Relaxed point defects in Sc4ZrN4 (I4/m)

Each is one defect in a periodic cell, named by the atoms that it adds and removes. Nearby atoms may have rearranged, and its site needn't be the most stable one. Unless it was free, the lattice is the bulk crystal's, which may come from another functional.

One Sc vacancy (N32Sc31Zr8), relaxed in r2SCAN:
71
Lattice="-7.1932 7.1932 0 7.1932 0 8.9988 14.3865 14.3865 17.9977" pbc="T T T"
N -1.438 4.289 2.233
Sc -4.957 8.007 2.222
Sc 1.338 2.809 4.524
N 0.706 5.065 4.501
N -2.139 6.481 4.5
Sc -2.809 8.528 4.503
N 4.309 1.461 6.743
Zr 3.61 3.584 6.74
N 2.899 5.709 6.743
Sc 0.789 4.948 6.756
Sc 2.236 8.007 6.776
Sc -0.735 9.443 6.78
N -1.438 11.482 6.766
N 6.362 2.09 8.999
Sc 5.937 4.339 8.999
Sc 2.836 5.804 8.999
N 5.066 6.479 8.999
Zr 0.064 7.304 8.999
N 2.186 7.769 8.999
Sc 4.336 8.521 8.999
N 0.679 12.42 8.999
Sc 7.992 4.907 11.23
Sc 4.938 6.394 11.248
N 4.283 8.665 11.231
Sc 6.392 9.459 11.241
Zr 3.553 10.776 11.209
N 2.88 12.909 11.231
Sc 2.255 15.175 11.249
N 5.725 11.507 11.25
N 8.707 2.903 11.385
Sc 10.003 5.854 13.504
Zr 7.193 7.191 13.488
N 9.334 7.894 13.493
N 6.478 9.328 13.49
Sc 8.531 10.003 13.473
Sc 5.852 11.571 13.492
N 7.899 12.258 13.497
N 5.055 13.674 13.497
Zr 7.193 14.384 13.509
Sc 4.384 15.721 13.495
N 8.707 10.096 15.611
Sc 12.131 6.394 15.748
Sc 9.448 15.175 15.747
N 5.725 18.7 15.746
N 11.477 8.665 15.765
Zr 10.746 10.776 15.787
Sc 7.992 12.1 15.766
N 10.073 12.909 15.766
Sc 6.392 16.653 15.755
Zr 14.36 7.224 17.998
N 13.668 9.35 17.998
Sc 13.039 11.609 17.998
Sc 9.97 13.047 17.998
N 12.259 13.687 17.998
N 9.32 15.107 17.998
Sc 11.562 15.716 17.998
Sc 8.53 17.208 17.998
N 7.908 19.459 17.998
N 15.857 10.09 20.231
Sc 15.176 12.141 20.24
Sc 12.133 13.596 20.24
Sc 13.651 16.636 20.216
N 11.502 15.847 20.254
Zr 10.803 17.97 20.257
N 10.092 20.096 20.254
Sc 17.197 13.047 22.492
N 16.527 15.087 22.502
N 13.671 16.521 22.506
Sc 13.046 18.764 22.503
Sc 19.326 13.596 24.754
N 15.857 17.284 24.763

One N vacancy (N31Sc32Zr8), relaxed in r2SCAN:
71
Lattice="-7.1932 7.1932 0 7.1932 0 8.9988 14.3865 14.3865 17.9977" pbc="T T T"
N -1.443 4.304 2.254
Sc -4.931 7.962 2.258
Sc 1.348 2.806 4.501
N 0.709 5.057 4.5
N -2.132 6.49 4.502
Zr 0 7.199 4.51
Sc -2.814 8.54 4.499
N 4.3 1.461 6.749
Zr 3.599 3.597 6.746
Sc 0.788 4.941 6.747
N 2.891 5.737 6.75
Sc 2.263 7.962 6.741
N -1.443 11.497 6.745
Sc -0.784 9.449 6.753
N 6.49 2.135 8.999
Sc 5.775 4.37 8.999
Sc 2.816 5.849 8.999
N 5.077 6.492 8.999
N 2.131 7.896 8.999
Sc 4.375 8.543 8.999
Sc 1.361 9.915 8.999
N 8.645 2.885 11.237
Sc 4.958 6.41 11.242
N 4.303 8.654 11.247
Zr 3.584 10.793 11.231
N 5.73 11.501 11.249
N 2.881 12.925 11.239
Sc 2.246 15.162 11.243
Sc 7.977 4.939 11.313
Sc 6.406 9.457 11.252
Sc 10.016 5.847 13.502
N 9.327 7.9 13.498
N 6.488 9.327 13.495
Sc 8.541 9.999 13.496
Sc 5.842 11.574 13.494
N 7.902 12.251 13.497
N 5.061 13.683 13.496
Sc 4.38 15.734 13.499
N 11.496 8.654 15.749
Sc 7.977 12.133 15.683
Sc 6.406 16.65 15.745
N 5.73 18.694 15.747
Sc 12.152 6.41 15.754
N 8.645 10.078 15.76
Zr 10.777 10.793 15.765
N 10.074 12.925 15.757
Sc 9.439 15.162 15.753
Zr 14.363 7.261 17.998
N 13.681 9.343 17.998
Sc 13.049 11.565 17.998
Sc 10.071 13.076 17.998
N 12.232 13.677 17.998
Zr 14.372 14.365 17.998
N 9.313 15.091 17.998
Sc 11.574 15.742 17.998
Sc 8.547 17.215 17.998
N 7.905 19.442 17.998
N 15.849 10.087 20.248
Sc 15.174 12.134 20.25
N 11.493 15.848 20.248
Sc 13.603 16.642 20.243
N 10.085 20.123 20.247
Sc 12.137 13.606 20.25
Zr 10.792 17.984 20.251
Sc 17.21 13.04 22.493
Zr 14.386 14.393 22.487
N 16.52 15.094 22.498
N 13.681 16.52 22.5
Sc 13.035 18.767 22.501
Sc 19.33 13.606 24.744
N 15.849 17.28 24.746
